Relaxed structures: GaSb/In0.5625Al0.4375As on In0.5625Ga0.4375As(110)

Each layer is strained to the substrate's lattice, and an alloy is one quasirandom cell.

Bulk In0.5625Al0.4375As, strained in its (110) plane (7 Al, 16 As and 9 In atoms), relaxed in r2SCAN+rVV10:
32
Lattice="8.3382 0 0 0 11.792 0 0 0 8.3331" pbc="T T T"
As 2.191 4.421 0.932
As 6.239 10.229 0.935
In 4.203 0.056 1.007
In 8.297 0.06 1.003
As 6.139 4.308 1.04
Al 4.201 5.836 1.01
In 8.301 5.838 1.002
As 2.089 10.346 1.045
As 8.232 1.592 3.125
In 2.136 2.975 3.14
Al 6.205 2.967 3.14
As 4.173 7.14 3.126
As 0.004 7.344 3.132
In 2.148 8.817 3.149
In 6.197 8.817 3.147
As 4.283 1.451 3.224
Al 4.201 0.047 5.243
In 8.301 0.054 5.244
As 6.152 4.334 5.208
Al 4.203 5.841 5.239
In 8.302 5.842 5.243
As 2.191 10.435 5.21
As 2.182 4.448 5.319
As 6.14 10.319 5.321
As 4.17 1.565 7.191
As 0 1.705 7.289
Al 2.133 2.98 7.275
Al 6.207 2.974 7.275
As 4.285 7.255 7.29
As 8.236 7.459 7.279
In 2.145 8.817 7.271
Al 6.203 8.816 7.275

A superlattice of the two layers (14 Al, 32 As, 32 Ga, 18 In and 32 Sb atoms), relaxed in r2SCAN:
128
Lattice="8.3382 0 0 0 11.792 0 0 0 34.3395" pbc="T T T"
Ga 4.188 0.145 1.036
Ga 8.315 0.147 1.037
Ga 4.188 5.989 1.006
Ga 8.317 5.992 1.046
Sb 6.248 4.414 1.06
Sb 2.088 4.457 1.06
Sb 6.245 10.35 1.054
Sb 2.087 10.427 1.165
Sb 4.173 7.427 3.229
Sb 4.174 1.545 3.267
Sb 8.333 1.53 3.281
Ga 2.081 3.076 3.292
Ga 6.257 3.074 3.316
Sb 8.335 7.417 3.264
Ga 2.082 8.959 3.327
Ga 6.258 8.969 3.285
Ga 0.001 0.112 5.489
Ga 4.168 0.114 5.47
Sb 2.084 4.488 5.501
Sb 6.254 4.497 5.514
Ga 0.002 6.024 5.486
Ga 4.167 6.026 5.463
Sb 2.086 10.371 5.531
Sb 6.253 10.373 5.501
Sb 0 1.541 7.692
Sb 4.17 1.537 7.68
Ga 2.087 3.07 7.71
Ga 6.251 3.071 7.721
Sb 0.001 7.435 7.695
Sb 4.169 7.424 7.696
Ga 2.089 8.96 7.737
Ga 6.25 8.96 7.715
Ga 4.171 0.125 9.887
Ga 8.337 0.123 9.898
Sb 2.085 4.481 9.924
Sb 6.254 4.476 9.942
Ga 4.172 6.013 9.916
Ga 8.337 6.009 9.891
Sb 2.087 10.388 9.935
Sb 6.252 10.383 9.921
Sb 0.001 1.527 12.112
Sb 4.17 1.536 12.094
Ga 2.084 3.063 12.137
Sb 0 7.442 12.082
Sb 4.171 7.438 12.129
Ga 2.086 8.969 12.144
Ga 6.253 8.97 12.138
Ga 6.256 3.063 12.166
Ga 0.002 0.112 14.317
Ga 4.167 0.11 14.283
Sb 2.087 4.495 14.338
Ga 0 6.02 14.269
Ga 4.169 6.03 14.346
Sb 6.252 4.495 14.377
Sb 2.09 10.359 14.375
Sb 6.248 10.368 14.367
Sb 0.001 1.583 16.486
Sb 4.17 1.551 16.462
Sb 8.335 7.418 16.47
Ga 2.103 3.098 16.571
Ga 6.237 3.095 16.622
Sb 4.175 7.339 16.627
Ga 2.108 8.92 16.592
Ga 6.232 8.92 16.575
As 2.18 4.368 18.663
In 8.31 5.78 18.723
As 2.089 10.216 18.653
As 6.247 10.174 18.663
In 4.187 11.741 18.73
In 8.317 11.738 18.729
As 6.148 4.282 18.786
Al 4.186 5.757 18.799
As 8.237 1.505 20.825
In 2.138 2.876 20.838
Al 6.206 2.871 20.837
In 2.149 8.73 20.801
As 4.282 1.358 20.936
As 4.17 7.063 20.885
As 0.004 7.273 20.853
In 6.195 8.728 20.85
As 6.151 4.238 22.907
As 2.19 10.351 22.871
In 8.299 11.758 22.946
As 2.181 4.353 23.019
Al 4.201 5.744 22.971
In 8.301 5.748 22.953
As 6.137 10.236 23.022
Al 4.198 11.754 22.956
As 4.169 1.474 24.907
In 2.141 8.731 24.938
As 0 1.61 24.996
Al 2.13 2.888 24.976
Al 6.209 2.879 24.971
As 4.285 7.172 24.999
As 8.234 7.368 24.991
Al 6.206 8.73 24.971
As 2.19 4.334 26.959
Al 4.2 5.746 27.037
As 6.238 10.141 26.965
In 8.297 11.761 27.049
As 6.14 4.223 27.057
In 8.302 5.754 27.058
As 2.086 10.25 27.056
In 4.198 11.756 27.06
Al 6.208 2.88 29.146
As 4.172 7.043 29.147
As 8.233 1.508 29.169
In 2.136 2.888 29.162
As 0.005 7.24 29.209
In 2.147 8.719 29.161
In 6.2 8.717 29.164
As 4.285 1.368 29.277
As 6.153 4.237 31.208
As 2.189 10.359 31.205
Al 4.201 5.742 31.255
In 8.303 5.744 31.339
As 6.146 10.239 31.319
Al 4.201 11.749 31.299
In 8.303 11.752 31.287
As 2.183 4.345 31.352
Al 6.22 2.848 33.239
As 4.273 7.246 33.226
As 4.172 1.446 33.286
Al 2.122 2.85 33.283
Al 6.215 8.75 33.265
In 2.13 8.769 33.278
As 0 1.566 33.371
As 8.243 7.382 33.376
